Relaxed structures: P63/mmc BN(0001) on I-42d CuGaS2(110)

15 cells of BN(0001) on 2 of CuGaS2(110), with [4-510] along [1-11]; the film is strained by −0.7% and −2.8% in the plane and −1.2% along its normal. The learned potential PET-MAD placed the film on the substrate, for up to three pairs of terminations. DFT then relaxed up to 6 Å on each side of the interface, with the rest of the substrate held and the rest of the film rigid, and the same atoms of each slab alone.

The interface (90 B, 24 Cu, 24 Ga, 90 N and 48 S atoms), relaxed in r2SCAN+rVV10:
276
Lattice="6.4373 0 0 2.3081 12.1945 0 0 0 53.76" pbc="T T F"
S 3.248 2.337 6.54
S 7.621 8.434 6.54
S 5.389 5.406 6.864
S 3.324 11.504 6.864
Ga 2.928 0.373 7.385
Cu 5.068 3.237 7.393
Ga 7.301 6.471 7.385
Cu 3.003 9.334 7.393
Cu 2.353 2.87 8.562
Cu 6.726 8.968 8.562
S 2.195 5.25 8.739
Ga 4.312 6.092 8.737
S 6.568 11.347 8.739
Ga 8.684 12.189 8.737
S 6.526 2.283 8.772
S 4.461 8.38 8.772
S 3.263 2.287 10.606
Ga 5.424 3.061 10.616
S 5.42 5.346 10.623
Cu 7.58 6.093 10.601
S 7.636 8.384 10.606
Ga 3.359 9.158 10.616
S 3.355 11.443 10.623
Cu 5.516 12.19 10.601
Cu 0 0 12.492
S 6.467 2.285 12.494
Ga 2.186 3.049 12.492
S 2.218 5.337 12.49
Cu 4.373 6.097 12.492
S 4.402 8.382 12.494
Ga 6.559 9.146 12.492
S 6.59 11.434 12.49
Ga 3.219 0 14.368
S 3.25 2.288 14.37
Cu 5.405 3.049 14.368
S 5.434 5.334 14.366
Ga 1.154 6.097 14.368
S 7.623 8.385 14.37
Cu 3.34 9.146 14.368
S 3.37 11.431 14.366
Ga 0 0 16.244
S 6.469 2.288 16.242
Cu 2.186 3.049 16.244
S 2.216 5.334 16.245
Ga 4.373 6.097 16.244
S 4.404 8.385 16.242
Cu 6.559 9.146 16.244
S 6.588 11.431 16.245
Cu 3.219 0 18.119
S 3.248 2.285 18.118
Ga 5.405 3.049 18.119
S 5.436 5.337 18.121
Cu 1.154 6.097 18.119
S 7.621 8.382 18.118
Ga 3.34 9.146 18.119
S 3.372 11.434 18.121
Cu 0 0 19.995
S 6.467 2.285 19.997
Ga 2.186 3.049 19.995
S 2.218 5.337 19.993
Cu 4.373 6.097 19.995
S 4.402 8.382 19.997
Ga 6.559 9.146 19.995
S 6.59 11.434 19.993
Ga 3.219 0 21.871
S 3.25 2.288 21.873
Cu 5.405 3.049 21.871
S 5.434 5.334 21.869
Ga 1.154 6.097 21.871
S 7.623 8.385 21.873
Cu 3.34 9.146 21.871
S 3.37 11.431 21.869
Ga 0.014 0.012 23.739
S 6.451 2.297 23.743
Ga 4.387 6.109 23.739
S 4.387 8.395 23.741
S 6.603 11.43 23.75
Cu 2.18 3.034 23.761
S 2.231 5.333 23.751
Cu 6.554 9.131 23.76
S 3.237 2.199 25.617
Ga 5.36 3.039 25.636
S 5.485 5.329 25.59
S 7.612 8.295 25.617
Ga 3.295 9.139 25.632
S 3.418 11.428 25.592
Cu 1.279 5.944 25.776
Cu 5.651 12.043 25.772
Cu 6.14 0.185 27.03
Ga 1.919 3.402 26.996
Cu 4.076 6.284 27.021
Ga 6.292 9.497 26.996
S 6.427 2.358 27.52
S 4.363 8.455 27.513
S 2.211 5.406 27.763
S 6.576 11.502 27.76
N 2.536 0.38 30.837
B 6.219 0.918 30.829
N 4.834 1.193 30.839
B 2.082 1.73 30.832
N 0.697 2.005 30.842
B 4.383 2.545 30.824
N 2.996 2.82 30.812
B 6.681 3.357 30.849
N 5.296 3.632 30.827
B 4.843 4.983 30.829
B 7.144 5.795 30.83
N 5.758 6.071 30.781
N 1.62 6.883 30.84
B 5.304 7.422 30.794
N 3.92 7.697 30.827
B 7.607 8.233 30.801
N 6.22 8.511 30.776
B 3.469 9.049 30.8
N 2.082 9.322 30.783
B 5.768 9.864 30.847
N 4.383 10.136 30.817
B 8.065 10.673 30.834
B 3.929 11.487 30.814
N 2.543 11.761 30.797
B 3.921 0.103 30.87
B 2.543 4.173 30.865
N 1.158 4.444 30.879
N 3.459 5.259 30.881
B 3.005 6.609 30.856
N 6.683 10.947 30.925
N 3.946 0.101 34.113
B 2.561 0.376 34.11
N 6.246 0.915 34.108
B 4.86 1.189 34.112
N 2.108 1.727 34.109
B 0.722 2.002 34.11
N 4.408 2.541 34.111
B 3.023 2.815 34.113
N 6.708 3.354 34.111
B 5.322 3.628 34.111
N 2.57 4.166 34.112
B 1.185 4.441 34.111
N 4.87 4.98 34.107
B 3.484 5.254 34.108
N 7.169 5.792 34.106
B 5.784 6.067 34.105
N 3.031 6.605 34.104
B 1.646 6.88 34.104
N 5.331 7.419 34.098
B 3.946 7.692 34.101
N 7.631 8.232 34.098
B 6.245 8.506 34.102
N 3.493 9.044 34.099
B 2.108 9.319 34.102
N 5.793 9.857 34.105
B 4.408 10.131 34.104
N 8.093 10.67 34.106
B 6.707 10.945 34.107
N 3.954 11.483 34.104
B 2.569 11.758 34.107
B 3.904 0.119 37.348
N 2.518 0.394 37.349
B 6.203 0.932 37.348
N 4.818 1.207 37.349
B 2.066 1.745 37.348
N 0.68 2.02 37.349
B 4.365 2.558 37.348
N 2.98 2.833 37.349
B 6.665 3.371 37.348
N 5.279 3.646 37.349
B 2.527 4.184 37.348
N 1.141 4.459 37.349
B 4.827 4.997 37.348
N 3.441 5.272 37.349
B 7.127 5.81 37.348
N 5.741 6.085 37.349
B 2.989 6.623 37.348
N 1.603 6.898 37.349
B 5.289 7.436 37.348
N 3.903 7.711 37.349
B 7.588 8.249 37.348
N 6.202 8.524 37.349
B 3.451 9.062 37.348
N 2.065 9.337 37.349
B 5.75 9.875 37.348
N 4.364 10.15 37.349
B 8.05 10.688 37.348
N 6.664 10.963 37.349
B 3.912 11.5 37.348
N 2.526 11.776 37.349
N 3.902 0.11 40.545
B 2.516 0.385 40.546
N 6.202 0.923 40.545
B 4.816 1.198 40.546
N 2.064 1.736 40.545
B 0.678 2.011 40.546
N 4.364 2.549 40.545
B 2.978 2.824 40.546
N 6.663 3.362 40.545
B 5.277 3.637 40.546
N 2.526 4.175 40.545
B 1.14 4.45 40.546
N 4.825 4.988 40.545
B 3.439 5.263 40.546
N 7.125 5.801 40.545
B 5.739 6.076 40.546
N 2.987 6.614 40.545
B 1.601 6.889 40.546
N 5.287 7.427 40.545
B 3.901 7.702 40.546
N 7.587 8.24 40.545
B 6.201 8.515 40.546
N 3.449 9.053 40.545
B 2.063 9.328 40.546
N 5.748 9.866 40.545
B 4.363 10.141 40.546
N 8.048 10.679 40.545
B 6.662 10.954 40.546
N 3.91 11.492 40.545
B 2.525 11.767 40.546
B 3.898 0.115 43.831
N 2.512 0.389 43.831
B 6.198 0.927 43.831
N 4.812 1.202 43.831
B 2.06 1.74 43.831
N 0.674 2.015 43.831
B 4.36 2.554 43.831
N 2.974 2.828 43.831
B 6.659 3.366 43.831
N 5.274 3.641 43.831
B 2.521 4.179 43.831
N 1.136 4.454 43.831
B 4.821 4.992 43.831
N 3.436 5.267 43.831
B 7.121 5.805 43.831
N 5.735 6.08 43.831
B 2.983 6.618 43.831
N 1.598 6.893 43.831
B 5.283 7.431 43.831
N 3.897 7.706 43.831
B 7.582 8.244 43.831
N 6.197 8.519 43.831
B 3.445 9.057 43.831
N 2.059 9.332 43.831
B 5.744 9.87 43.831
N 4.359 10.145 43.831
B 8.044 10.683 43.831
N 6.659 10.958 43.831
B 3.906 11.496 43.831
N 2.521 11.771 43.831
N 3.905 0.118 47.164
B 2.519 0.393 47.166
N 6.204 0.932 47.164
B 4.819 1.206 47.166
N 2.067 1.744 47.164
B 0.681 2.019 47.166
N 4.367 2.557 47.164
B 2.981 2.832 47.166
N 6.666 3.37 47.164
B 5.28 3.645 47.166
N 2.529 4.183 47.164
B 1.143 4.458 47.166
N 4.828 4.996 47.164
B 3.442 5.271 47.166
N 7.128 5.809 47.164
B 5.742 6.083 47.166
N 2.99 6.622 47.164
B 1.605 6.896 47.166
N 5.29 7.435 47.164
B 3.904 7.71 47.166
N 7.589 8.248 47.164
B 6.204 8.522 47.166
N 3.452 9.061 47.164
B 2.066 9.335 47.166
N 5.751 9.874 47.164
B 4.366 10.148 47.166
N 8.051 10.687 47.164
B 6.665 10.961 47.166
N 3.913 11.5 47.164
B 2.528 11.774 47.166

The strained slab of P63/mmc BN(0001) alone (90 B and 90 N atoms), relaxed in r2SCAN+rVV10:
180
Lattice="6.4373 0 0 2.3081 12.1945 0 0 0 30.24" pbc="T T F"
B 3.94 0.115 6.921
N 2.555 0.389 6.918
B 6.24 0.927 6.921
N 4.854 1.202 6.918
B 2.102 1.741 6.921
N 0.717 2.015 6.918
B 4.402 2.554 6.921
N 3.017 2.828 6.918
B 6.701 3.366 6.921
N 5.316 3.641 6.918
B 2.563 4.179 6.921
N 1.178 4.454 6.918
B 4.863 4.992 6.921
N 3.478 5.267 6.918
B 7.163 5.806 6.921
N 5.777 6.08 6.918
B 3.025 6.618 6.921
N 1.64 6.893 6.918
B 5.325 7.431 6.921
N 3.94 7.705 6.918
B 7.625 8.244 6.921
N 6.239 8.519 6.918
B 3.487 9.057 6.921
N 2.102 9.331 6.918
B 5.787 9.871 6.921
N 4.401 10.145 6.918
B 8.086 10.683 6.921
N 6.701 10.958 6.918
B 3.949 11.496 6.921
N 2.563 11.77 6.918
N 3.957 0.103 10.217
B 2.572 0.377 10.217
N 6.257 0.916 10.217
B 4.872 1.19 10.217
N 2.12 1.729 10.217
B 0.734 2.003 10.217
N 4.419 2.542 10.217
B 3.034 2.817 10.217
N 6.719 3.355 10.217
B 5.334 3.629 10.217
N 2.581 4.168 10.217
B 1.196 4.442 10.217
N 4.88 4.981 10.217
B 3.495 5.255 10.217
N 7.18 5.794 10.217
B 5.795 6.068 10.217
N 3.042 6.607 10.217
B 1.657 6.881 10.217
N 5.342 7.42 10.217
B 3.957 7.694 10.217
N 7.642 8.233 10.217
B 6.257 8.507 10.217
N 3.504 9.046 10.217
B 2.119 9.32 10.217
N 5.803 9.858 10.217
B 4.418 10.133 10.217
N 8.103 10.672 10.217
B 6.718 10.946 10.217
N 3.965 11.485 10.217
B 2.58 11.759 10.217
B 3.947 0.111 13.509
N 2.562 0.387 13.51
B 6.247 0.924 13.509
N 4.861 1.2 13.51
B 2.11 1.737 13.509
N 0.724 2.013 13.51
B 4.409 2.55 13.509
N 3.023 2.825 13.51
B 6.709 3.363 13.509
N 5.323 3.638 13.51
B 2.571 4.176 13.509
N 1.185 4.451 13.51
B 4.871 4.989 13.509
N 3.485 5.264 13.51
B 7.17 5.802 13.509
N 5.785 6.077 13.51
B 3.033 6.615 13.509
N 1.647 6.89 13.51
B 5.332 7.428 13.509
N 3.947 7.703 13.51
B 7.632 8.241 13.509
N 6.246 8.516 13.51
B 3.494 9.054 13.509
N 2.109 9.329 13.51
B 5.794 9.867 13.509
N 4.408 10.142 13.51
B 8.094 10.68 13.509
N 6.708 10.955 13.51
B 3.956 11.493 13.509
N 2.57 11.768 13.51
N 3.946 0.103 16.706
B 2.56 0.378 16.707
N 6.245 0.916 16.706
B 4.86 1.19 16.707
N 2.108 1.729 16.706
B 0.722 2.003 16.707
N 4.407 2.542 16.706
B 3.022 2.817 16.707
N 6.707 3.355 16.706
B 5.321 3.629 16.707
N 2.569 4.168 16.706
B 1.184 4.442 16.707
N 4.869 4.981 16.706
B 3.483 5.255 16.707
N 7.169 5.794 16.706
B 5.783 6.068 16.707
N 3.031 6.607 16.706
B 1.645 6.881 16.707
N 5.331 7.42 16.706
B 3.945 7.694 16.707
N 7.63 8.233 16.706
B 6.245 8.507 16.707
N 3.493 9.046 16.706
B 2.107 9.32 16.707
N 5.792 9.859 16.706
B 4.407 10.133 16.707
N 8.092 10.671 16.706
B 6.706 10.946 16.707
N 3.954 11.485 16.706
B 2.568 11.759 16.707
B 3.942 0.107 19.991
N 2.556 0.382 19.992
B 6.241 0.92 19.991
N 4.856 1.195 19.992
B 2.104 1.733 19.991
N 0.718 2.008 19.992
B 4.403 2.546 19.991
N 3.018 2.821 19.992
B 6.703 3.359 19.991
N 5.317 3.634 19.992
B 2.565 4.172 19.991
N 1.18 4.447 19.992
B 4.865 4.985 19.991
N 3.479 5.26 19.992
B 7.165 5.798 19.991
N 5.779 6.072 19.992
B 3.027 6.611 19.991
N 1.642 6.886 19.992
B 5.327 7.424 19.991
N 3.941 7.698 19.992
B 7.626 8.237 19.991
N 6.241 8.511 19.992
B 3.489 9.05 19.991
N 2.103 9.324 19.992
B 5.788 9.863 19.991
N 4.403 10.137 19.992
B 8.088 10.676 19.991
N 6.702 10.95 19.992
B 3.95 11.489 19.991
N 2.565 11.763 19.992
N 3.949 0.111 23.325
B 2.563 0.385 23.327
N 6.248 0.924 23.325
B 4.863 1.198 23.327
N 2.111 1.737 23.325
B 0.725 2.011 23.327
N 4.41 2.55 23.325
B 3.025 2.824 23.327
N 6.71 3.363 23.325
B 5.324 3.637 23.327
N 2.572 4.176 23.325
B 1.187 4.45 23.327
N 4.872 4.989 23.325
B 3.486 5.263 23.327
N 7.172 5.802 23.325
B 5.786 6.076 23.327
N 3.034 6.615 23.325
B 1.648 6.889 23.327
N 5.334 7.428 23.325
B 3.948 7.702 23.327
N 7.633 8.241 23.325
B 6.248 8.515 23.327
N 3.495 9.054 23.325
B 2.11 9.328 23.327
N 5.795 9.867 23.325
B 4.41 10.141 23.327
N 8.095 10.68 23.325
B 6.709 10.954 23.327
N 3.957 11.493 23.325
B 2.571 11.767 23.327
